Relaxed structures from a DFT study of these cases, among others:
- the reaction Ni* + F* + CH4(g) → Ni(CH3)* + HF(g) at a top Ni atom (originally bonded to 5 F) on NiF2(110)
- the reaction Ni(CH3)* + F* → Ni vacancy + NiF(CH3)(g) at a top Ni atom (originally bonded to 5 F) on NiF2(110)
- the reaction Ni* + 2 F* → Ni vacancy + NiF2(g) at a top Ni atom (originally bonded to 5 F) on NiF2(110)
- the reaction Ni* + 2 F* + CH4(g) → Ni vacancy + NiF(CH3)(g) + HF(g) at a top Ni atom (originally bonded to 5 F) on NiF2(110)
- the vacancy left by removing a top Ni atom (originally bonded to 5 F) and 2 F on NiF2(110)
- the etch reaction NiF2(s) + CH4(g) → NiF(CH3)(g) + HF(g) of bulk NiF2 (P42/mnm)
- the reaction Ni* + F* + Al(CH3)3(g) → Ni(CH3)* + AlF(CH3)2(g) at a top Ni atom (originally bonded to 5 F) on NiF2(110)
- the reaction Ni* + 2 F* + Al(CH3)3(g) → Ni vacancy + NiF(CH3)(g) + AlF(CH3)2(g) at a top Ni atom (originally bonded to 5 F) on NiF2(110)

They can include metastable forms and reference structures, such as a clean host or a free molecule. Learned potentials proposed many of the starting structures, and made any amorphous part.

A slab (1 C, 71 F, 3 H and 36 Ni atoms), relaxed in r2SCAN+rVV10 with the first 30 atoms held:
111
Lattice="11.2599 0 0 -3.6543 10.6504 0 0 0 30" pbc="T T F"
F 0.008 0.012 6.001
F 8.783 1.787 6
F 6.296 3.562 6.001
F 3.811 5.337 6.001
F 1.325 7.111 6
F -1.161 8.887 6.001
F 2.423 0.765 7.205
Ni 10.013 0.883 7.187
F 6.344 1 7.158
F -0.063 2.54 7.206
Ni 7.528 2.658 7.186
F 3.859 2.776 7.16
F 8.711 4.315 7.204
Ni 5.042 4.434 7.188
F 1.372 4.551 7.16
F 6.225 6.09 7.204
Ni 2.556 6.208 7.188
F -1.113 6.326 7.159
F 3.739 7.865 7.205
Ni 0.071 7.983 7.187
F 7.661 8.101 7.16
F 1.253 9.64 7.204
Ni -2.415 9.759 7.188
F 5.175 9.876 7.16
Ni 4.384 0.884 7.308
Ni 1.899 2.659 7.31
Ni -0.588 4.435 7.309
Ni 8.187 6.209 7.308
Ni 5.702 7.985 7.309
Ni 3.214 9.76 7.309
F 8.769 1.768 8.548
F 6.282 3.551 8.533
F 1.317 7.092 8.546
F 3.806 5.327 8.568
F -1.171 8.873 8.552
F 7.601 10.644 8.551
F -0.604 4.43 9.241
F 4.371 0.88 9.251
F 1.88 2.656 9.256
F 8.184 6.176 9.261
F 5.684 7.95 9.251
F 3.2 9.729 9.25
F 6.767 1.566 10.47
Ni 3.12 1.772 10.538
Ni 8.77 1.753 10.518
F 4.266 3.374 10.503
Ni 6.274 3.512 10.476
F 1.819 5.151 10.538
Ni 3.793 5.312 10.543
F -0.691 6.927 10.51
Ni 1.296 7.084 10.508
Ni 6.95 7.08 10.537
F 8.072 8.694 10.492
Ni -1.19 8.858 10.528
Ni 4.455 8.857 10.532
F 0.817 9.041 10.548
F 5.593 10.45 10.489
Ni 1.961 10.631 10.53
Ni 7.593 10.633 10.525
F 1.988 0.165 10.564
F -0.498 1.918 10.569
Ni 0.623 3.559 10.571
F 8.258 3.691 10.553
Ni -1.815 5.296 10.616
F 5.789 5.467 10.61
F 3.315 7.253 10.584
F 4.406 0.907 11.829
F 1.933 2.694 11.844
F -0.554 4.432 11.805
F 5.704 7.994 11.833
F 3.224 9.759 11.835
F 8.176 6.294 11.85
F 6.139 3.324 12.436
F 8.701 1.597 12.508
F 1.315 7.117 12.48
F -1.221 8.851 12.509
F 7.549 10.571 12.518
F 3.774 5.277 12.634
F 8.503 4.203 13.35
Ni 5.111 4.333 13.746
F 2.398 0.754 13.822
Ni 4.359 0.836 13.762
Ni 7.482 2.581 13.767
Ni 1.878 2.684 13.782
Ni 8.264 6.105 13.819
Ni 2.422 6.221 13.807
F -1.067 6.27 13.775
Ni 5.735 7.965 13.762
F 1.227 9.595 13.836
Ni 3.195 9.687 13.768
Ni 10.057 0.907 13.851
F -0.061 2.593 13.878
F 6.153 6.03 13.885
F 3.749 7.777 13.896
Ni -0.007 7.923 13.855
Ni -2.436 9.729 13.887
F 6.343 0.928 14.024
F 3.889 2.76 13.975
F 7.661 8.049 13.994
F 5.158 9.864 13.986
F 1.725 4.507 14.309
Ni -1.299 4.059 14.672
F 8.974 2.146 15.006
F 6.291 3.536 14.994
F 0.005 0.039 15.072
F 1.343 7.148 15.056
F -1.169 8.88 15.075
H 8.231 5.919 15.727
C 9.01 5.157 16.005
H -1.526 5.75 16.569
H 8.448 4.493 16.664

A slab (1 C, 71 F, 3 H and 36 Ni atoms), relaxed in r2SCAN+rVV10 with the first 30 atoms held:
111
Lattice="11.2599 0 0 -3.6543 10.6504 0 0 0 30" pbc="T T F"
F 0.008 0.012 6.001
F 8.783 1.787 6
F 6.296 3.562 6.001
F 3.811 5.337 6.001
F 1.325 7.111 6
F -1.161 8.887 6.001
F 2.423 0.765 7.205
Ni 10.013 0.883 7.187
F 6.344 1 7.158
F -0.063 2.54 7.206
Ni 7.528 2.658 7.186
F 3.859 2.776 7.16
F 8.711 4.315 7.204
Ni 5.042 4.434 7.188
F 1.372 4.551 7.16
F 6.225 6.09 7.204
Ni 2.556 6.208 7.188
F -1.113 6.326 7.159
F 3.739 7.865 7.205
Ni 0.071 7.983 7.187
F 7.661 8.101 7.16
F 1.253 9.64 7.204
Ni -2.415 9.759 7.188
F 5.175 9.876 7.16
Ni 4.384 0.884 7.308
Ni 1.899 2.659 7.31
Ni -0.588 4.435 7.309
Ni 8.187 6.209 7.308
Ni 5.702 7.985 7.309
Ni 3.214 9.76 7.309
F 8.768 1.768 8.549
F 6.285 3.545 8.544
F 1.308 7.099 8.546
F 7.604 10.64 8.54
F 3.806 5.326 8.552
F -1.171 8.872 8.57
F -0.604 4.434 9.24
F 4.36 0.856 9.25
F 1.864 2.635 9.255
F 8.201 6.196 9.26
F 5.705 7.974 9.251
F 3.197 9.733 9.251
F 6.752 1.573 10.486
Ni 3.117 1.766 10.531
Ni 8.752 1.764 10.519
F 4.264 3.355 10.474
Ni 6.263 3.526 10.509
F 1.815 5.136 10.488
Ni 3.799 5.303 10.532
Ni 1.322 7.066 10.508
Ni 6.956 7.084 10.537
F 3.328 7.257 10.539
F 8.092 8.703 10.528
Ni -1.177 8.859 10.547
Ni 4.457 8.858 10.534
F 5.585 10.461 10.479
Ni 1.96 10.631 10.532
Ni 7.58 10.64 10.489
F 1.981 0.149 10.591
F -0.513 1.92 10.559
Ni 0.619 3.558 10.574
F 8.255 3.701 10.565
Ni -1.81 5.298 10.611
F 5.801 5.482 10.569
F -0.679 6.94 10.561
F 0.818 9.031 10.594
F 4.38 0.881 11.829
F 1.906 2.64 11.837
F -0.555 4.444 11.807
F 8.202 6.306 11.843
F 5.733 8.026 11.835
F 3.216 9.764 11.835
F 8.667 1.608 12.51
F 6.121 3.39 12.478
F 3.779 5.249 12.522
F 1.409 7.055 12.476
F 7.498 10.58 12.475
F -1.189 8.889 12.632
F 8.573 4.211 13.412
Ni 0.162 7.851 13.733
Ni 4.36 0.877 13.757
Ni 9.981 0.88 13.843
Ni 7.447 2.626 13.772
Ni 1.847 2.702 13.773
F 6.25 6.057 13.815
Ni 8.26 6.106 13.8
F 3.759 7.817 13.835
Ni 5.728 7.941 13.77
Ni 3.19 9.687 13.767
Ni -2.532 9.795 13.768
F 2.383 0.699 13.9
F -0.091 2.484 13.857
Ni 5.035 4.413 13.878
Ni 2.571 6.116 13.922
F -1.111 6.453 13.851
F 1.188 9.601 13.886
F 6.33 0.929 14.004
F 3.833 2.741 13.966
F 7.707 8.099 14.011
F 5.155 9.859 13.993
F 1.454 4.513 14.107
Ni -1.255 3.915 14.75
F 8.939 2.099 15.025
F 6.315 3.531 15.036
F 1.354 7.172 15.048
F 7.596 10.638 15.041
F 3.909 5.378 15.112
H 8.286 5.712 15.726
C 9.153 5.084 16.066
H -1.398 5.785 16.513
H 8.682 4.474 16.841

A slab (1 C, 71 F, 3 H and 36 Ni atoms), relaxed in r2SCAN+rVV10 with the first 30 atoms held:
111
Lattice="11.2599 0 0 -3.6543 10.6504 0 0 0 30" pbc="T T F"
F 0.008 0.012 6.001
F 8.783 1.787 6
F 6.296 3.562 6.001
F 3.811 5.337 6.001
F 1.325 7.111 6
F -1.161 8.887 6.001
F 2.423 0.765 7.205
Ni 10.013 0.883 7.187
F 6.344 1 7.158
F -0.063 2.54 7.206
Ni 7.528 2.658 7.186
F 3.859 2.776 7.16
F 8.711 4.315 7.204
Ni 5.042 4.434 7.188
F 1.372 4.551 7.16
F 6.225 6.09 7.204
Ni 2.556 6.208 7.188
F -1.113 6.326 7.159
F 3.739 7.865 7.205
Ni 0.071 7.983 7.187
F 7.661 8.101 7.16
F 1.253 9.64 7.204
Ni -2.415 9.759 7.188
F 5.175 9.876 7.16
Ni 4.384 0.884 7.308
Ni 1.899 2.659 7.31
Ni -0.588 4.435 7.309
Ni 8.187 6.209 7.308
Ni 5.702 7.985 7.309
Ni 3.214 9.76 7.309
F 6.284 3.543 8.541
F 3.799 5.328 8.543
F -1.168 8.865 8.542
F 7.597 10.642 8.548
F 8.767 1.767 8.551
F 1.313 7.095 8.578
F -0.596 4.443 9.24
F 4.367 0.864 9.251
F 1.882 2.666 9.255
F 8.208 6.198 9.259
F 5.688 7.96 9.251
F 3.2 9.735 9.251
F 1.982 0.174 10.528
F 6.759 1.572 10.493
Ni 3.122 1.774 10.533
Ni 8.764 1.76 10.524
F 4.274 3.362 10.471
Ni 6.275 3.523 10.503
F 1.818 5.157 10.549
Ni 3.808 5.307 10.499
F 5.807 5.478 10.546
Ni 6.956 7.086 10.535
F 8.077 8.705 10.489
Ni -1.187 8.874 10.497
Ni 4.457 8.858 10.533
F 5.59 10.455 10.496
Ni 1.96 10.635 10.532
Ni 7.587 10.642 10.52
F -0.503 1.925 10.562
Ni 0.623 3.564 10.573
F 8.263 3.699 10.558
Ni -1.807 5.301 10.613
F -0.673 6.942 10.569
Ni 1.309 7.078 10.565
F 3.309 7.26 10.588
F 0.827 9.028 10.592
F 4.384 0.879 11.837
F 1.923 2.677 11.836
F -0.555 4.439 11.806
F 8.2 6.304 11.839
F 5.704 7.998 11.836
F 3.217 9.758 11.829
F 8.688 1.605 12.513
F 6.139 3.387 12.473
F 3.841 5.259 12.482
F -1.224 8.95 12.47
F 7.546 10.581 12.515
F 1.358 7.088 12.652
F 8.562 4.217 13.402
Ni -0.065 8.004 13.726
Ni 4.339 0.859 13.772
Ni 10.028 0.88 13.85
Ni 7.464 2.616 13.769
Ni 1.862 2.726 13.772
F 6.252 6.045 13.823
Ni 2.657 6.078 13.801
Ni 8.281 6.123 13.803
F -1.058 6.383 13.801
Ni 5.736 7.937 13.772
Ni 3.212 9.72 13.753
F 2.377 0.778 13.861
F -0.074 2.533 13.884
Ni 5.079 4.394 13.871
F 3.716 7.814 13.899
F 1.234 9.567 13.9
Ni -2.46 9.767 13.891
F 6.321 0.94 13.998
F 3.857 2.759 13.959
F 7.677 8.078 13.979
F 5.163 9.85 13.978
F 1.495 4.58 14.103
Ni -1.286 3.93 14.749
F 8.95 2.106 15.022
F 6.332 3.519 15.044
F -1.131 8.899 15.034
F 11.231 0.018 15.09
F 3.901 5.389 15.069
H 8.312 5.814 15.723
C 9.106 5.096 16.061
H -1.441 5.73 16.594
H 8.552 4.473 16.767

A slab (1 C, 71 F, 3 H and 36 Ni atoms, net moment 3.6 μB), relaxed in r2SCAN+rVV10 with the first 30 atoms held:
111
Lattice="11.2599 0 0 -3.6543 10.6504 0 0 0 30" pbc="T T F"
F 0.008 0.012 6.001
F 8.783 1.787 6
F 6.296 3.562 6.001
F 3.811 5.337 6.001
F 1.325 7.111 6
F -1.161 8.887 6.001
F 2.423 0.765 7.205
Ni 10.013 0.883 7.187
F 6.344 1 7.158
F -0.063 2.54 7.206
Ni 7.528 2.658 7.186
F 3.859 2.776 7.16
F 8.711 4.315 7.204
Ni 5.042 4.434 7.188
F 1.372 4.551 7.16
F 6.225 6.09 7.204
Ni 2.556 6.208 7.188
F -1.113 6.326 7.159
F 3.739 7.865 7.205
Ni 0.071 7.983 7.187
F 7.661 8.101 7.16
F 1.253 9.64 7.204
Ni -2.415 9.759 7.188
F 5.175 9.876 7.16
Ni 4.384 0.884 7.308
Ni 1.899 2.659 7.31
Ni -0.588 4.435 7.309
Ni 8.187 6.209 7.308
Ni 5.702 7.985 7.309
Ni 3.214 9.76 7.309
F 6.273 3.535 8.544
F 1.306 7.076 8.546
F 8.764 1.759 8.553
F 3.789 5.308 8.57
F -1.183 8.856 8.552
F 7.592 10.634 8.555
F 4.407 0.915 9.248
F 5.704 7.996 9.249
F 1.907 2.702 9.255
F -0.563 4.464 9.259
F 8.208 6.21 9.253
F 3.225 9.768 9.252
Ni 0.003 0.004 10.531
Ni 5.633 0.005 10.539
F 2.004 0.187 10.506
F 6.785 1.597 10.531
Ni 3.15 1.786 10.523
Ni 8.787 1.775 10.53
F -0.476 1.953 10.527
Ni 6.305 3.544 10.5
F 8.3 3.721 10.512
Ni 3.807 5.33 10.546
F 5.798 5.495 10.538
F -0.688 6.942 10.548
Ni 1.306 7.115 10.505
Ni 6.949 7.101 10.523
F 3.319 7.268 10.544
F 8.088 8.704 10.542
Ni -1.174 8.887 10.527
Ni 4.462 8.878 10.539
F 0.827 9.064 10.494
F 5.608 10.473 10.547
F 4.296 3.393 10.573
Ni 0.65 3.571 10.577
F 1.819 5.169 10.597
Ni -1.808 5.32 10.578
F 4.39 0.902 11.825
F 1.933 2.666 11.818
F 8.152 6.209 11.819
F 5.689 7.963 11.82
F 3.206 9.741 11.83
F -0.57 4.45 11.871
F 8.784 1.763 12.508
F 6.332 3.52 12.469
F 1.304 7.194 12.471
F -1.161 8.932 12.509
F -3.642 10.648 12.511
F 3.843 5.36 12.623
Ni 1.905 2.662 13.748
Ni 4.403 0.907 13.778
F -0.018 2.513 13.813
F 8.66 4.34 13.821
Ni 5.141 4.393 13.782
Ni 8.193 6.219 13.755
Ni 2.484 6.283 13.766
F -1.133 6.401 13.801
Ni 5.721 8.015 13.769
Ni 3.22 9.767 13.784
F 2.448 0.784 13.914
Ni 10.037 0.901 13.874
F 6.364 1.02 13.889
Ni 7.575 2.659 13.868
F 3.88 2.84 13.934
F 1.507 4.574 13.865
Ni 0.044 8.021 13.87
F 7.672 8.113 13.884
F 1.259 9.657 13.919
Ni -2.409 9.78 13.886
F 5.177 9.892 13.882
Ni -0.57 4.452 13.974
F 6.189 6.093 13.966
F 3.749 7.834 13.957
F 6.277 3.556 15.048
F 1.335 7.107 15.032
F 8.785 1.768 15.073
F -1.174 8.893 15.086
F 7.601 10.646 15.077
C -0.565 4.446 15.935
H 9.742 4.017 16.244
H 0.264 3.817 16.265
H -0.429 5.479 16.253

A slab (1 C, 71 F, 3 H and 36 Ni atoms, net moment 0.3 μB), relaxed in r2SCAN+rVV10 with the first 30 atoms held:
111
Lattice="11.2599 0 0 -3.6543 10.6504 0 0 0 30" pbc="T T F"
F 0.008 0.012 6.001
F 8.783 1.787 6
F 6.296 3.562 6.001
F 3.811 5.337 6.001
F 1.325 7.111 6
F -1.161 8.887 6.001
F 2.423 0.765 7.205
Ni 10.013 0.883 7.187
F 6.344 1 7.158
F -0.063 2.54 7.206
Ni 7.528 2.658 7.186
F 3.859 2.776 7.16
F 8.711 4.315 7.204
Ni 5.042 4.434 7.188
F 1.372 4.551 7.16
F 6.225 6.09 7.204
Ni 2.556 6.208 7.188
F -1.113 6.326 7.159
F 3.739 7.865 7.205
Ni 0.071 7.983 7.187
F 7.661 8.101 7.16
F 1.253 9.64 7.204
Ni -2.415 9.759 7.188
F 5.175 9.876 7.16
Ni 4.384 0.884 7.308
Ni 1.899 2.659 7.31
Ni -0.588 4.435 7.309
Ni 8.187 6.209 7.308
Ni 5.702 7.985 7.309
Ni 3.214 9.76 7.309
F 6.276 3.53 8.548
F 3.78 5.307 8.541
F -1.179 8.847 8.541
F 7.59 10.631 8.549
F 8.761 1.757 8.553
F 1.302 7.08 8.576
F 4.4 0.893 9.248
F 5.705 8.002 9.248
F 1.907 2.709 9.253
F -0.558 4.474 9.257
F 8.232 6.234 9.252
F 3.222 9.77 9.252
Ni -0.005 0.014 10.524
Ni 5.633 0.004 10.539
F 1.997 0.189 10.475
F 6.774 1.599 10.548
Ni 3.147 1.784 10.522
Ni 8.779 1.783 10.533
F -0.482 1.958 10.514
F 4.301 3.378 10.532
Ni 6.303 3.551 10.524
F 8.297 3.729 10.515
Ni 3.823 5.324 10.496
F 5.819 5.501 10.474
Ni 6.955 7.106 10.521
F 3.314 7.275 10.543
F 8.088 8.715 10.532
Ni -1.176 8.894 10.495
Ni 4.463 8.88 10.54
F 0.835 9.047 10.543
F 5.603 10.478 10.547
Ni 0.648 3.573 10.583
F 1.819 5.174 10.611
Ni -1.802 5.323 10.582
F -0.668 6.95 10.611
Ni 1.32 7.105 10.559
F 4.371 0.865 11.826
F 1.928 2.653 11.816
F 8.172 6.235 11.816
F 5.689 7.965 11.827
F 3.198 9.737 11.829
F -0.58 4.444 11.871
F 0.003 0.012 12.503
F 8.773 1.773 12.505
F 6.3 3.557 12.504
F 3.931 5.355 12.465
F -1.182 9.006 12.466
F 1.363 7.165 12.647
Ni 2.696 6.153 13.75
Ni -0.027 8.096 13.75
Ni 4.392 0.905 13.775
F -0.007 2.502 13.805
Ni 1.913 2.696 13.755
F 8.659 4.356 13.809
F 1.496 4.616 13.784
Ni 8.218 6.234 13.754
F -1.091 6.461 13.785
Ni 5.72 7.998 13.774
Ni 3.242 9.797 13.776
F 2.435 0.792 13.93
Ni 10.03 0.919 13.873
F 6.346 1.02 13.871
Ni 7.558 2.685 13.872
F 3.889 2.806 13.874
Ni 5.11 4.429 13.882
F 6.247 6.111 13.929
F 7.681 8.139 13.873
Ni -2.441 9.82 13.882
F 5.193 9.884 13.871
Ni -0.57 4.453 13.986
F 3.718 7.872 13.972
F 1.267 9.621 13.972
F 3.828 5.351 15.041
F -1.153 8.905 15.041
F 11.237 0.001 15.088
F 8.766 1.764 15.062
F 6.299 3.529 15.086
C -0.496 4.534 15.944
H 0.17 3.753 16.322
H -1.496 4.363 16.347
H -0.125 5.515 16.26

A slab (1 C, 71 F, 3 H and 36 Ni atoms, net moment 2 μB), relaxed in r2SCAN+rVV10 with the first 30 atoms held:
111
Lattice="11.2599 0 0 -3.6543 10.6504 0 0 0 30" pbc="T T F"
F 0.008 0.012 6.001
F 8.783 1.787 6
F 6.296 3.562 6.001
F 3.811 5.337 6.001
F 1.325 7.111 6
F -1.161 8.887 6.001
F 2.423 0.765 7.205
Ni 10.013 0.883 7.187
F 6.344 1 7.158
F -0.063 2.54 7.206
Ni 7.528 2.658 7.186
F 3.859 2.776 7.16
F 8.711 4.315 7.204
Ni 5.042 4.434 7.188
F 1.372 4.551 7.16
F 6.225 6.09 7.204
Ni 2.556 6.208 7.188
F -1.113 6.326 7.159
F 3.739 7.865 7.205
Ni 0.071 7.983 7.187
F 7.661 8.101 7.16
F 1.253 9.64 7.204
Ni -2.415 9.759 7.188
F 5.175 9.876 7.16
Ni 4.384 0.884 7.308
Ni 1.899 2.659 7.31
Ni -0.588 4.435 7.309
Ni 8.187 6.209 7.308
Ni 5.702 7.985 7.309
Ni 3.214 9.76 7.309
F 8.752 1.746 8.548
F 6.267 3.521 8.554
F 3.785 5.3 8.554
F 1.299 7.076 8.557
F -1.187 8.849 8.556
F 7.584 10.621 8.551
F 4.425 0.936 9.247
F -0.552 4.494 9.249
F 5.74 8.036 9.247
F 3.255 9.81 9.249
F 1.931 2.717 9.252
F 8.232 6.256 9.25
Ni 0.019 0.032 10.522
Ni 5.65 0.022 10.535
F 2.018 0.201 10.465
Ni 3.159 1.797 10.528
Ni 8.79 1.802 10.514
F -0.473 1.975 10.464
Ni 0.663 3.583 10.545
Ni 6.306 3.578 10.527
F 8.305 3.746 10.477
Ni 3.82 5.351 10.528
F 5.818 5.525 10.474
Ni 1.332 7.125 10.535
Ni 6.969 7.122 10.531
F 3.337 7.3 10.48
Ni -1.151 8.902 10.535
Ni 4.482 8.897 10.534
F 0.852 9.076 10.481
F 6.79 1.625 10.584
F 4.301 3.398 10.593
F 1.822 5.174 10.591
Ni -1.804 5.346 10.565
F -0.667 6.956 10.594
F 8.104 8.734 10.595
F 5.624 10.501 10.583
F 4.384 0.88 11.82
F 1.87 2.614 11.826
F -0.59 4.417 11.836
F 8.165 6.203 11.823
F 5.703 7.981 11.824
F 3.226 9.759 11.825
F 0.073 0.153 12.506
F 8.841 1.853 12.494
F 6.362 3.649 12.504
F 3.864 5.412 12.507
F 1.392 7.204 12.508
F -1.106 9.009 12.511
Ni 1.975 2.713 13.747
F 1.364 4.513 13.702
Ni 4.456 0.932 13.757
Ni 10.052 0.991 13.833
F 6.417 1.062 13.823
F 3.934 2.834 13.816
Ni -0.492 4.245 13.834
Ni 8.286 6.258 13.761
F -1.092 6.475 13.801
Ni 5.765 8.026 13.761
Ni 3.283 9.807 13.762
F 5.259 9.935 13.84
F 2.489 0.853 13.941
Ni 7.588 2.736 13.855
F 8.848 4.329 13.872
Ni 5.098 4.502 13.87
Ni 2.575 6.258 13.852
F 3.801 7.911 13.945
Ni 0.096 8.044 13.882
F 7.718 8.189 13.857
F 1.327 9.697 13.949
Ni -2.362 9.856 13.874
F 6.304 6.143 13.952
F 0.097 0.253 15.022
F 8.804 1.793 15.039
F 3.764 5.295 15.036
F 6.333 3.589 15.052
F 1.334 7.104 15.053
F -1.135 8.975 15.07
C -0.307 3.956 15.684
H 0.414 3.156 15.9
H 0.063 4.918 16.045
H 9.977 3.678 16.074

A slab (1 C, 71 F, 3 H and 36 Ni atoms), relaxed in r2SCAN+rVV10 with the first 30 atoms held:
111
Lattice="11.2599 0 0 -3.6543 10.6504 0 0 0 30" pbc="T T F"
F 0.008 0.012 6.001
F 8.783 1.787 6
F 6.296 3.562 6.001
F 3.811 5.337 6.001
F 1.325 7.111 6
F -1.161 8.887 6.001
F 2.423 0.765 7.205
Ni 10.013 0.883 7.187
F 6.344 1 7.158
F -0.063 2.54 7.206
Ni 7.528 2.658 7.186
F 3.859 2.776 7.16
F 8.711 4.315 7.204
Ni 5.042 4.434 7.188
F 1.372 4.551 7.16
F 6.225 6.09 7.204
Ni 2.556 6.208 7.188
F -1.113 6.326 7.159
F 3.739 7.865 7.205
Ni 0.071 7.983 7.187
F 7.661 8.101 7.16
F 1.253 9.64 7.204
Ni -2.415 9.759 7.188
F 5.175 9.876 7.16
Ni 4.384 0.884 7.308
Ni 1.899 2.659 7.31
Ni -0.588 4.435 7.309
Ni 8.187 6.209 7.308
Ni 5.702 7.985 7.309
Ni 3.214 9.76 7.309
F 1.291 7.066 8.549
F 8.75 1.742 8.554
F 6.264 3.513 8.553
F 3.778 5.289 8.551
F -1.196 8.841 8.554
F 7.582 10.618 8.555
F 4.425 0.959 9.247
F 8.245 6.274 9.248
F 5.754 8.054 9.247
F 3.264 9.831 9.246
F 1.942 2.728 9.253
F -0.536 4.497 9.252
F 5.834 5.528 10.435
F 3.345 7.312 10.434
F 0.848 9.088 10.436
Ni 0.024 0.037 10.527
Ni 5.645 0.033 10.53
F 2.019 0.203 10.457
Ni 3.155 1.808 10.546
Ni 8.8 1.81 10.526
F -0.462 1.981 10.453
Ni 0.682 3.584 10.549
Ni 6.309 3.581 10.527
F 8.31 3.751 10.456
Ni -1.8 5.346 10.545
Ni 3.833 5.365 10.521
Ni 1.345 7.143 10.521
Ni 6.973 7.126 10.53
Ni -1.147 8.905 10.528
Ni 4.483 8.907 10.532
F 6.799 1.63 10.612
F 4.303 3.41 10.612
F 1.829 5.189 10.599
F -0.658 6.953 10.612
F 8.108 8.735 10.613
F 5.628 10.51 10.61
F 4.363 0.862 11.817
F 1.856 2.61 11.842
F -0.621 4.379 11.841
F 8.171 6.182 11.817
F 5.692 7.963 11.816
F 3.199 9.743 11.817
F 0.084 0.16 12.514
F 8.898 1.907 12.513
F 6.384 3.677 12.503
F 3.965 5.519 12.484
F 1.446 7.316 12.484
F -1.081 9.007 12.503
F 1.51 4.743 13.475
F 3.846 2.873 13.731
F -1.018 6.346 13.732
F 5.225 9.945 13.734
Ni 10.038 0.918 13.848
Ni 4.378 0.981 13.752
F 6.368 1.089 13.767
Ni 1.824 2.816 13.79
Ni -0.415 4.414 13.789
Ni 8.281 6.235 13.752
Ni 2.643 6.33 13.823
Ni 5.771 8.035 13.751
F 7.737 8.152 13.766
Ni 3.24 9.842 13.751
Ni 7.575 2.732 13.865
Ni 5.083 4.5 13.855
Ni 0.12 8.043 13.855
Ni -2.36 9.828 13.865
F 2.419 0.868 13.986
F 8.809 4.345 13.985
F 6.311 6.149 13.99
F 3.816 7.972 14.017
F 1.281 9.74 13.99
F 8.768 1.732 15.043
F 6.267 3.53 15.046
F 3.789 5.329 15.028
F 1.325 7.089 15.029
F -1.182 8.849 15.045
F 7.566 10.632 15.042
C 0.291 3.038 15.192
H -0.288 2.231 15.63
H 1.297 2.981 15.681
H -0.089 3.974 15.677

A molecule (1 C, 1 F, 3 H and 1 Ni atoms, net moment 2 μB), relaxed in r2SCAN+rVV10:
6
pbc="F F F"
Ni 0.133 0.929 0.744
F 0.869 2.473 1.014
C -0.193 -0.617 -0.298
H 0.139 -1.492 0.27
H -1.271 -0.692 -0.475
H 0.323 -0.599 -1.256

A molecule (1 C, 1 F, 3 H and 1 Ni atoms), relaxed in r2SCAN+rVV10:
6
pbc="F F F"
Ni 1.023 0.744 0.14
F 1.12 1.496 -1.365
C -0.371 -0.398 0.234
H -0.276 -1.244 -0.444
H -0.159 -0.697 1.282
H -1.336 0.099 0.153
